Relaxed surfaces of Ag3Sn (Pmmn)

Miller indices refer to the conventional cell with roughly a = 4.8 Å, b = 6.0 Å, c = 5.2 Å. A slab's termination, or an adsorbate's site, needn't be the most stable one. Unless it was free, the lattice is the bulk crystal's, which may come from another functional.

A (001) slab with CO2H added as an adsorbate (Ag24CHO2Sn8), relaxed in RPBE with the first 16 atoms held:
36
Lattice="4.9556 6.1739 0 -4.9556 6.1739 0 0 0 23.2229" pbc="T T F"
Sn 1.239 1.543 6.02
Sn 1.239 7.717 6.02
Ag -3.717 4.63 6.212
Ag 1.239 4.63 6.212
Ag -1.239 3.044 6.774
Ag -1.239 6.217 6.774
Ag 3.717 6.217 6.774
Ag -1.239 9.218 6.774
Ag 1.239 3.032 8.665
Ag -3.717 6.229 8.665
Ag 1.239 6.229 8.665
Ag 1.239 9.206 8.665
Sn -1.239 4.63 9.351
Sn 3.717 4.63 9.351
Ag -1.239 1.543 9.464
Ag -1.239 7.717 9.464
Ag -3.714 4.627 11.236
Ag 1.236 4.627 11.236
Sn -3.716 7.716 11.396
Sn 1.238 7.716 11.396
Ag -1.239 3.136 12.06
Ag -1.239 6.121 12.064
Ag 3.717 6.117 12.052
Ag -1.239 9.318 12.079
Ag 1.27 3.148 13.981
Ag -3.746 6.1 13.982
Ag 1.268 6.1 13.982
Ag 1.208 9.322 13.981
Ag -1.239 7.708 14.524
Ag 3.717 7.707 14.51
Sn -1.239 4.621 14.678
Sn 3.717 4.634 14.908
C -1.239 10.602 17.206
O 3.717 5.646 17.838
O -1.239 9.544 17.803
H 3.717 5.467 18.806

A (001) slab with CO2H added as an adsorbate (Ag24CHO2Sn8), relaxed in RPBE with the first 16 atoms held:
36
Lattice="4.9556 6.1739 0 -4.9556 6.1739 0 0 0 23.2229" pbc="T T F"
Sn 1.239 1.543 6.02
Sn 1.239 7.717 6.02
Ag -3.717 4.63 6.212
Ag 1.239 4.63 6.212
Ag -1.239 3.044 6.774
Ag -1.239 6.217 6.774
Ag 3.717 6.217 6.774
Ag -1.239 9.218 6.774
Ag 1.239 3.032 8.665
Ag -3.717 6.229 8.665
Ag 1.239 6.229 8.665
Ag 1.239 9.206 8.665
Sn -1.239 4.63 9.351
Sn 3.717 4.63 9.351
Ag -1.239 1.543 9.464
Ag -1.239 7.717 9.464
Ag 1.238 4.623 11.233
Ag 1.24 10.796 11.233
Sn -3.711 7.707 11.389
Sn 1.233 7.707 11.389
Ag -1.239 3.133 12.049
Ag 3.717 6.117 12.004
Ag -1.239 6.124 12.097
Ag -1.239 9.303 12.165
Ag 1.265 3.129 13.955
Ag -3.737 6.084 13.978
Ag 1.259 6.084 13.978
Ag 1.213 9.303 13.955
Ag 3.717 7.689 14.509
Ag -1.239 7.647 14.592
Sn -1.239 4.569 14.693
Sn 3.717 4.668 14.845
C -1.239 10.065 17.038
O -1.239 8.859 17.208
H 3.717 5.645 17.808
O 3.717 4.723 18.124

A (001) slab with CO2H added as an adsorbate (Ag24CHO2Sn8), relaxed in RPBE with the first 16 atoms held:
36
Lattice="4.9556 6.1739 0 -4.9556 6.1739 0 0 0 23.2229" pbc="T T F"
Sn 1.239 1.543 6.02
Sn 1.239 7.717 6.02
Ag -3.717 4.63 6.212
Ag 1.239 4.63 6.212
Ag -1.239 3.044 6.774
Ag -1.239 6.217 6.774
Ag 3.717 6.217 6.774
Ag -1.239 9.218 6.774
Ag 1.239 3.032 8.665
Ag -3.717 6.229 8.665
Ag 1.239 6.229 8.665
Ag 1.239 9.206 8.665
Sn -1.239 4.63 9.351
Sn 3.717 4.63 9.351
Ag -1.239 1.543 9.464
Ag -1.239 7.717 9.464
Ag 1.247 4.635 11.241
Ag 1.232 10.808 11.241
Sn 1.236 1.56 11.389
Sn 1.243 7.734 11.389
Ag -1.238 3.154 11.976
Ag 3.717 6.12 12.036
Ag -1.238 6.17 12.118
Ag -1.238 9.276 12.158
Ag -3.716 6.134 13.939
Ag 1.238 6.135 13.94
Ag 1.232 3.18 13.98
Ag 1.247 9.354 13.98
Ag -1.238 1.595 14.494
Ag -1.238 7.715 14.648
Sn 3.717 4.707 14.687
Sn -1.239 4.63 14.802
O -1.24 4.933 17.012
O -1.239 7.23 16.995
C -1.24 6.11 17.549
H -1.242 6.081 18.661
